Relaxed surfaces of FeV (I4/mcm)

Miller indices refer to the conventional cell with roughly a = 5.8 Å, c = 11.0 Å. A slab's termination, or an adsorbate's site, needn't be the most stable one. Unless it was free, the lattice is the bulk crystal's, which may come from another functional.

A (105) slab (40 Fe and 40 V atoms, net moment 21.2 μB), relaxed in PBEsol with the first 29 atoms held:
80
Lattice="5.8573 0 0 -2.9286 15.6431 0 0 0 24.779" pbc="T T F"
Fe 0 3.872 10.555
V 0.982 8.119 10.739
V -0.982 14.365 10.71
Fe 2.167 3.159 10.823
Fe 0 10.323 11.07
Fe 5.095 1.844 11.317
V -0.982 6.28 11.43
V 0.982 12.527 11.401
Fe 2.929 1.131 11.585
V -1.947 11.624 11.74
V 1.947 5.378 11.77
Fe 0.762 0.417 11.853
Fe 2.929 7.581 12.101
Fe 0.762 14.746 12.348
V 1.947 9.785 12.431
V 3.911 3.539 12.461
Fe 2.929 14.032 12.616
V 0.982 2.636 12.8
V -0.982 8.883 12.771
Fe -0.762 13.319 12.884
Fe 0 4.84 13.131
Fe 2.167 12.004 13.378
V 4.875 0.798 13.491
V 0.982 7.044 13.462
Fe 0 11.291 13.646
V 3.911 6.141 13.801
V -0.982 15.538 13.83
Fe 3.691 10.578 13.914
Fe 2.929 2.099 14.161
V 2.04 1.16 7.531
Fe 0.833 11.084 7.64
V 4.133 8.133 7.718
V 5.087 0.262 7.83
Fe 3.861 10.506 7.828
Fe 2.769 12.508 7.825
Fe -0.047 2.575 8.039
V 1.182 7.17 7.996
V -0.831 4.758 8.417
V 1.877 3.768 8.524
Fe 2.192 9.002 8.478
V -1.97 14.488 8.46
V 0.993 13.452 8.704
Fe -0.103 9.34 8.767
Fe 3.09 0.126 9.002
Fe -0.684 6.976 9.228
V -0.903 11.78 9.346
V 3.942 2.284 9.392
Fe 1.188 5.586 9.574
V 0.971 1.394 9.65
Fe 2.941 6.985 9.742
V 1.958 10.902 9.699
Fe 3.613 4.803 10.016
Fe 2.935 13.062 10.158
V 3.889 9.087 10.332
V 1.985 15.205 10.41
V 1.911 4.336 14.393
Fe 2.935 8.259 14.414
V 0.911 13.743 14.661
V -1.802 12.995 14.789
V 4.941 3.561 14.851
Fe -0.528 8.582 14.93
Fe 1.488 10.043 14.916
Fe 2.834 14.977 15.237
Fe 0.044 6 15.411
V 0.836 1.68 15.537
Fe 2.484 5.99 15.732
V 3.797 0.948 15.874
V -0.525 10.849 15.861
V 2.256 11.84 15.999
V 1.349 7.966 16.095
Fe 2.939 3.261 16.281
Fe 3.408 9.646 16.252
V 4.197 7.357 16.38
V -1.029 14.985 16.411
Fe 0.845 4.139 16.637
Fe 0.165 13.012 16.625
Fe 4.376 4.895 16.751
V 1.677 14.628 17.017
Fe 5.162 2.478 17.211
Fe 1.926 1.636 17.465

A (310) slab (48 Fe and 48 V atoms, net moment 20.6 μB), relaxed in PBEsol with the first 32 atoms held:
96
Lattice="10.7729 0 0 -5.1503 9.462 0 0 0 24.7096" pbc="T T F"
Fe 2.779 4.75 10.984
V 6.999 0.304 11.113
V 0.58 1.594 11.124
V 8.702 3.169 11.113
V 4.5 8.191 11.124
Fe 4.59 0.473 11.429
Fe 5.996 2.839 11.429
Fe 7.402 5.204 11.429
Fe 0.009 6.396 11.391
Fe -1.966 7.57 11.429
Fe -3.94 8.743 11.466
V 3.29 2.508 11.745
V 0.639 4.083 11.734
V 4.993 5.373 11.745
V 2.342 6.948 11.734
Fe 9.213 0.927 11.873
Fe 7.556 1.912 12.837
V 2.706 0.331 12.965
V -1.496 5.352 12.976
V 6.626 6.927 12.965
V 0.206 8.218 12.976
Fe 4.785 3.558 13.243
Fe 0 0 13.281
Fe 1.406 2.365 13.281
Fe 2.811 4.731 13.281
Fe 0.837 5.904 13.319
Fe 4.217 7.096 13.281
V 5.416 1.244 13.586
V -1.003 2.535 13.597
V 7.119 4.11 13.586
V 2.917 9.131 13.597
Fe -1.933 7.55 13.725
Fe 8.77 1.19 7.256
Fe 6.403 2.597 7.319
Fe -3.786 8.651 7.429
Fe 2.537 4.894 7.546
V 0.31 4.617 7.62
V 1.715 6.982 7.62
V -2.816 6.175 7.653
V -1.148 8.983 7.653
Fe 3 1.722 7.805
Fe 5.545 6.003 7.805
Fe 4.508 3.723 7.871
Fe -0.566 6.738 7.917
V 6.889 0.178 8.227
V 0.432 1.536 8.19
V 8.76 3.326 8.227
V 4.48 8.348 8.19
Fe -2.413 7.836 9.082
V 2.191 3.261 9.236
V 3.805 5.978 9.236
V 4.945 1.587 9.336
V 6.593 4.36 9.336
Fe 7.207 2.119 9.388
Fe -0.201 3.35 9.523
Fe 1.149 5.719 9.492
Fe 2.585 8.037 9.523
Fe -4.659 9.17 9.471
Fe 9.186 0.943 9.582
V 2.711 0.579 9.8
V 6.41 6.804 9.8
V -1.508 5.539 9.851
V 0.037 8.138 9.851
Fe 4.441 3.762 10.048
Fe -3.596 8.538 14.662
V 3.284 2.26 14.909
V 0.809 4.163 14.859
V 5.208 5.497 14.909
V 2.353 6.761 14.859
Fe 7.583 1.896 15.127
Fe 5.504 3.131 15.238
Fe -1.739 4.264 15.186
Fe -0.303 6.582 15.218
Fe 1.046 8.951 15.186
Fe 9.561 0.72 15.321
V 1.051 1.251 15.373
V 5.026 7.941 15.373
V -2.96 6.322 15.474
V -1.345 9.039 15.474
Fe 3.259 4.465 15.628
V 5.564 1.303 16.52
V -0.893 2.661 16.482
V 7.138 3.952 16.52
V 2.859 8.974 16.482
Fe 1.412 5.563 16.793
Fe -3.663 8.578 16.839
Fe 2.996 1.117 16.905
Fe 6.074 6.297 16.905
V 1.993 3.317 17.057
V -0.87 5.318 17.09
V 3.662 6.125 17.057
V 0.536 7.683 17.09
Fe -1.691 7.406 17.164
Fe 4.632 3.649 17.28
Fe 10.366 0.242 17.391
Fe 7.999 1.648 17.454
